Relaxed surfaces of GaAl3P4 (P-43m)

Miller indices refer to the conventional cell with roughly a = 5.5 Å. A slab's termination, or an adsorbate's site, needn't be the most stable one. Unless it was free, the lattice is the bulk crystal's, which may come from another functional.

A (110) slab (9 Al, 3 Ga and 12 P atoms), relaxed in r2SCAN with the first 8 atoms held:
24
Lattice="5.4738 0 0 0 7.7411 0 0 0 23.6171" pbc="T T F"
P 1.369 0 10.842
Al 2.737 1.935 10.841
P 1.369 3.871 10.841
Al 2.737 5.806 10.841
Al 0 0 12.777
P 4.105 1.935 12.777
Ga 0 3.871 12.777
P 4.105 5.807 12.777
P 1.24 0 6.795
P 1.256 3.871 6.814
Al 2.368 1.929 7.392
Al 2.368 5.812 7.392
Ga 0.034 0 8.843
Al 0.037 3.871 8.837
P 4.134 1.935 8.91
P 4.134 5.806 8.91
P 1.405 0 14.697
P 1.407 3.871 14.705
Al 2.776 1.936 14.78
Al 2.776 5.805 14.78
Ga 5.113 0 16.211
Al 5.111 3.871 16.211
P 3.992 1.932 16.809
P 3.992 5.809 16.809

A (210) slab (30 Al, 10 Ga and 40 P atoms), relaxed in r2SCAN:
80
Lattice="10.9475 0 0 0 12.2397 0 0 0 26.1797" pbc="T T F"
P 9.825 9.564 7.33
P 1.129 3.2 7.413
P 3.547 9.005 7.475
Ga 1.052 8.849 7.715
Al 1.869 1.032 7.754
P 7.544 2.42 7.823
Al 10.819 11.537 8.163
Al 2.454 4.699 8.532
P 6.929 6.674 8.514
Al 4.778 10.704 8.453
P 4.032 0.65 8.702
Al 8.01 4.626 8.651
P 9.156 1.106 8.824
P 1.416 6.761 8.918
Al 8.385 8.54 9.113
Ga 5.663 2.334 9.391
Ga 10.893 2.615 9.422
Al 2.863 8.497 9.662
P 6.78 10.341 9.773
P 4.27 4.247 9.94
P 1.326 10.409 10.078
P 9.664 4.395 10.24
Al 5.672 6.161 10.465
Al 8.038 0.019 10.619
Al 2.758 12.212 10.649
Al 0.031 6.253 10.746
P 1.379 1.836 11.178
P 9.555 8.059 11.162
P 6.78 1.836 11.417
P 4.278 7.894 11.386
Al 2.819 3.638 11.816
Ga 5.611 9.788 11.823
Ga 10.933 9.814 11.902
Al 8.219 3.674 11.974
P 4.177 11.61 12.431
P 9.505 11.64 12.411
P 1.472 5.491 12.483
P 6.847 5.526 12.457
Al 10.896 1.23 12.97
Al 8.27 7.362 13.009
Al 5.422 1.218 13.209
Al 2.796 7.326 13.171
P 9.651 3.077 13.749
P 1.373 9.162 13.722
P 6.945 9.197 13.697
P 4.031 3.048 13.769
Al 2.745 11.014 14.205
Ga 5.459 4.874 14.278
Ga 0.137 4.9 14.357
Al 8.293 11.05 14.363
P 1.306 0.612 14.763
P 9.752 6.793 14.794
P 6.852 0.612 15.002
P 4.082 6.629 15.018
Al 5.505 8.435 15.434
Al 8.232 2.476 15.531
Al 2.564 2.429 15.561
Al 0.198 8.527 15.714
P 4.19 10.293 15.94
P 6.799 4.279 16.102
P 9.743 10.441 16.24
P 1.307 4.346 16.407
Al 8.336 6.191 16.518
Ga 0.19 0.114 16.789
Ga 5.42 12.072 16.758
Al 2.911 6.147 17.067
P 6.889 7.926 17.262
P 3.682 1.342 17.356
P 9.506 1.798 17.477
Al 2.537 10.061 17.528
Al 7.927 9.989 17.647
Al 10.252 3.983 17.727
P 1.455 8.014 17.666
Al 5.345 3.151 18.017
P 2.07 0.027 18.357
Al 7.342 1.416 18.426
Ga 6.526 5.838 18.465
P 9.021 5.683 18.705
P 4.351 5.123 18.85
P 6.603 11.488 18.766

A (331) slab (27 Al, 9 Ga and 36 P atoms), relaxed in r2SCAN with the first 24 atoms held:
72
Lattice="7.7411 0 0 3.8705 16.8713 0 0 0 24.3007" pbc="T T F"
P 1.936 7.547 10.738
P 5.805 7.547 10.738
P 3.871 15.984 10.739
P 7.741 15.984 10.737
Al 1.935 0.444 11.052
Al 5.806 0.444 11.052
Al 3.871 8.88 11.052
Ga 7.741 8.88 11.052
P 3.871 4.441 11.993
P 7.741 4.44 11.995
P 5.805 12.875 11.994
P 9.677 12.875 11.994
Al 1.935 5.772 12.308
Al 5.806 5.772 12.308
Al 3.871 14.207 12.308
Ga 7.741 14.207 12.308
P 1.935 1.331 13.249
P 5.807 1.331 13.249
P 3.871 9.768 13.249
P 7.741 9.768 13.25
Ga 3.871 2.664 13.563
Al 7.741 2.664 13.563
Al 5.806 11.1 13.563
Al 9.676 11.1 13.563
P 3.872 16.801 6.846
P 1.939 8.365 6.851
P 5.805 8.365 6.852
P 7.742 16.799 6.87
Al 1.934 0.843 7.673
Al 5.81 0.843 7.673
Ga 3.872 9.275 7.681
Al 7.743 9.289 7.678
P 7.741 5.284 8.073
P 5.82 13.71 8.097
P 9.663 13.709 8.095
P 3.87 5.324 8.192
Al 1.917 6.579 8.429
Al 5.825 6.579 8.43
Ga 3.871 14.955 8.359
Al 7.742 15.001 8.429
P 1.931 2.257 9.548
P 5.811 2.257 9.548
Ga 7.741 3.633 9.643
P 3.871 10.699 9.565
P 7.742 10.698 9.552
Al 3.871 3.605 9.686
Al 5.806 12.06 9.68
Al 9.678 12.06 9.679
P 1.937 6.745 14.523
P 5.806 6.746 14.523
P 3.871 15.176 14.516
P 7.742 15.184 14.534
Ga 3.871 8.071 14.89
Al 7.742 8.069 14.895
Al 5.804 16.499 14.896
Al 9.679 16.499 14.896
Al 7.741 13.2 15.615
Al 1.932 4.784 15.652
Al 5.81 4.784 15.652
Ga 3.87 13.286 15.764
P 7.742 3.543 15.906
P 5.79 11.998 15.892
P 9.692 11.997 15.892
P 3.871 3.58 15.951
Al 3.871 1.442 16.873
Ga 7.742 1.437 16.924
Al 5.801 9.882 16.885
Al 9.683 9.882 16.886
P 1.935 0.246 17.206
P 5.807 0.246 17.207
P 3.871 8.686 17.219
P 7.742 8.7 17.201

A (310) slab (18 Al, 6 Ga and 24 P atoms), relaxed in r2SCAN with the first 24 atoms held:
48
Lattice="5.4738 0 0 0 17.3096 0 0 0 26.9222" pbc="T T F"
P 4.105 -0.001 11.297
Al 2.737 4.327 11.297
P 4.105 8.655 11.298
Al 2.737 12.982 11.297
Ga 0 1.731 12.163
P 1.369 6.058 12.164
Al 0 10.386 12.163
P 1.369 14.713 12.162
P 4.105 3.463 13.029
Al 2.737 7.789 13.028
P 4.105 12.116 13.028
Al 2.737 16.444 13.028
P 1.369 0.865 13.895
Al 0 5.193 13.894
P 1.369 9.521 13.893
Ga 0 13.848 13.894
Al 2.737 2.596 14.759
P 4.105 6.923 14.759
Al 2.737 11.251 14.759
P 4.105 15.579 14.76
Al 0 0 15.625
P 1.369 4.328 15.624
Ga 0 8.655 15.625
P 1.369 12.982 15.625
P 3.884 1.895 7.739
Ga 5.445 0.397 8.078
P 1.486 16.248 8.647
Al 5.026 3.366 9.183
P 3.89 5.31 9.447
P 3.938 13.964 9.447
Al 2.689 0.8 9.559
Ga 0.011 12.452 9.775
P 1.371 2.582 10.413
P 1.555 11.065 10.425
Al 5.451 15.549 10.424
Ga 5.117 6.714 10.811
Al 2.38 6.261 16.122
P 4.303 1.923 16.481
P 4.054 10.401 16.541
Al 2.727 14.748 16.512
Al 2.739 0.511 17.067
Al 5.416 12.196 17.362
P 1.115 7.629 17.487
P 1.19 16.316 17.472
Al 2.216 9.58 17.762
P 4.211 14.031 18.276
Al 2.732 12.428 18.527
P 1.108 11.078 19.166

A (110) slab (18 Al, 6 Ga and 24 P atoms), relaxed in r2SCAN:
48
Lattice="7.7411 0 0 0 10.9475 0 0 0 25.5532" pbc="T T F"
P 3.871 9.624 6.808
P 0 9.656 6.765
Al 1.919 8.631 7.42
Al 5.822 8.631 7.42
Ga 0 0.131 8.743
P 1.945 1.436 8.686
P 5.796 1.436 8.686
Al 3.871 0.094 8.762
P 1.928 6.756 8.887
P 5.813 6.756 8.887
Ga 0 5.591 9.41
Al 3.871 5.601 9.398
Al 1.941 2.517 10.709
Al 5.8 2.517 10.709
P 0 9.528 10.736
P 3.871 9.53 10.735
P 0 3.916 10.941
P 3.871 3.924 10.93
Al 1.932 8.188 10.925
Al 5.81 8.188 10.925
Al 0 10.832 12.695
Ga 3.871 10.837 12.697
P 1.934 1.266 12.756
P 5.807 1.266 12.756
P 1.934 6.74 12.797
P 5.807 6.74 12.797
Al 0 5.358 12.859
Ga 3.871 5.363 12.856
Al 1.932 2.714 14.628
Al 5.81 2.714 14.628
P 0 9.39 14.613
P 3.871 9.398 14.623
P 0 4.054 14.818
P 3.871 4.056 14.818
Al 1.941 7.991 14.844
Al 5.8 7.991 14.844
Ga 0 0.117 16.143
Al 3.871 0.127 16.155
P 1.928 1.282 16.666
P 5.813 1.282 16.666
Ga 0 5.605 16.81
Al 3.871 5.568 16.791
P 1.945 6.91 16.867
P 5.796 6.91 16.867
Al 1.919 3.157 18.133
Al 5.822 3.157 18.133
P 3.871 4.151 18.745
P 0 4.182 18.788

A (310) slab (36 Al, 12 Ga and 48 P atoms), relaxed in r2SCAN:
96
Lattice="10.9475 0 0 0 17.3096 0 0 0 24.3271" pbc="T T F"
P 1.959 5.464 7.112
P 1.97 14.11 7.102
P 9.54 3.57 7.648
P 3.58 3.956 7.621
Al 10.426 10.161 7.646
P 9.551 12.252 7.635
P 3.595 12.627 7.618
Ga 10.37 1.463 7.684
Al 2.472 7.371 8.277
Al 8.647 8.452 8.287
Al 2.464 16.028 8.275
Al 8.639 17.101 8.336
P 6.693 0.943 8.521
P 6.687 9.589 8.517
P 1.481 0.813 8.642
P 1.495 9.474 8.633
Al 0.154 4.995 8.65
Ga 0.167 13.653 8.662
Al 5.035 5.024 9.041
Ga 5.049 13.672 9.043
Al 8.189 11.263 9.33
Al 8.173 2.623 9.351
Al 2.758 2.68 9.495
Al 2.769 11.339 9.497
P 9.717 6.8 9.553
P 9.727 15.461 9.581
P 4.201 7.042 9.745
P 4.192 15.685 9.749
P 6.839 4.34 10.347
P 6.845 12.982 10.346
Al 5.606 0.148 10.417
Ga 5.613 8.817 10.426
P 1.384 4.288 10.548
Ga 0.078 8.611 10.456
Al 0.089 17.274 10.46
P 1.401 12.942 10.559
P 9.587 1.738 11.172
P 9.595 10.398 11.165
P 4.105 1.793 11.257
Al 8.264 6.025 11.273
P 4.106 10.456 11.262
Al 8.258 14.679 11.28
Al 2.777 6.03 11.406
Al 2.78 14.688 11.422
Ga 5.461 3.512 12.14
P 6.91 7.786 12.115
Al 5.471 12.169 12.137
P 6.904 16.441 12.121
Ga 10.935 3.412 12.187
P 1.43 7.792 12.206
Al 10.944 12.064 12.19
P 1.436 16.448 12.212
Al 8.251 0.893 12.921
Al 8.254 9.545 12.905
Al 2.785 9.555 13.047
Al 2.791 0.899 13.054
P 9.579 5.131 13.07
P 9.579 13.777 13.065
P 4.114 5.186 13.155
P 4.121 13.835 13.162
P 6.858 2.636 13.779
P 6.875 11.292 13.769
Al 0.132 6.776 13.91
Al 5.563 6.96 13.867
Ga 0.14 15.417 13.901
Ga 5.552 15.622 13.871
P 1.365 2.584 13.98
P 1.371 11.251 13.981
P 9.666 8.549 14.578
P 9.675 17.192 14.582
P 4.253 8.772 14.746
P 4.243 0.124 14.774
Al 8.232 4.243 14.832
Al 8.243 12.895 14.83
Al 2.7 4.3 14.976
Al 2.715 12.971 14.997
Al 10.509 1.899 15.286
Ga 10.523 10.561 15.285
Al 5.628 1.929 15.677
P 6.955 6.111 15.685
Ga 5.641 10.58 15.665
P 6.968 14.759 15.694
P 1.22 5.981 15.806
P 1.214 14.644 15.81
Al 3.165 7.133 15.991
Al 3.173 15.782 16.04
Al 7.945 16.862 16.05
Al 7.938 8.206 16.052
Ga 4.896 5.461 16.643
P 9.053 2.968 16.706
P 4.067 3.353 16.679
P 9.068 11.606 16.709
P 4.077 11.982 16.692
Al 4.952 14.073 16.681
P 7.433 1.46 17.215
P 7.443 10.124 17.225
